Relaxed structures from a DFT study of a free-standing 3.02 nm thick (0001) film of Os (P63/mmc); 14 atomic layers

They can include metastable forms, forms that only their symmetry keeps from distorting, and reference structures, such as a clean host or a free molecule. Many lattices were held, and may come from another functional.

A film (14 Os atoms), relaxed in PBEsol:
14
Lattice="2.7405 0 0 1.3703 2.3734 0 0 0 43.1" pbc="T T F"
Os 2.741 1.582 7.627
Os 1.37 0.791 9.697
Os 2.741 1.582 11.847
Os 1.37 0.791 14.022
Os 2.741 1.582 16.167
Os 1.37 0.791 18.316
Os 2.741 1.582 20.474
Os 1.37 0.791 22.626
Os 2.741 1.582 24.784
Os 1.37 0.791 26.933
Os 2.741 1.582 29.078
Os 1.37 0.791 31.253
Os 2.741 1.582 33.403
Os 1.37 0.791 35.473

A film (14 Os atoms), relaxed in r2SCAN:
14
Lattice="2.7405 0 0 1.3703 2.3734 0 0 0 43.1" pbc="T T F"
Os 2.741 1.582 7.581
Os 1.37 0.791 9.66
Os 2.741 1.582 11.818
Os 1.37 0.791 13.998
Os 2.741 1.582 16.151
Os 1.37 0.791 18.307
Os 2.741 1.582 20.471
Os 1.37 0.791 22.629
Os 2.741 1.582 24.793
Os 1.37 0.791 26.949
Os 2.741 1.582 29.102
Os 1.37 0.791 31.282
Os 2.741 1.582 33.44
Os 1.37 0.791 35.519
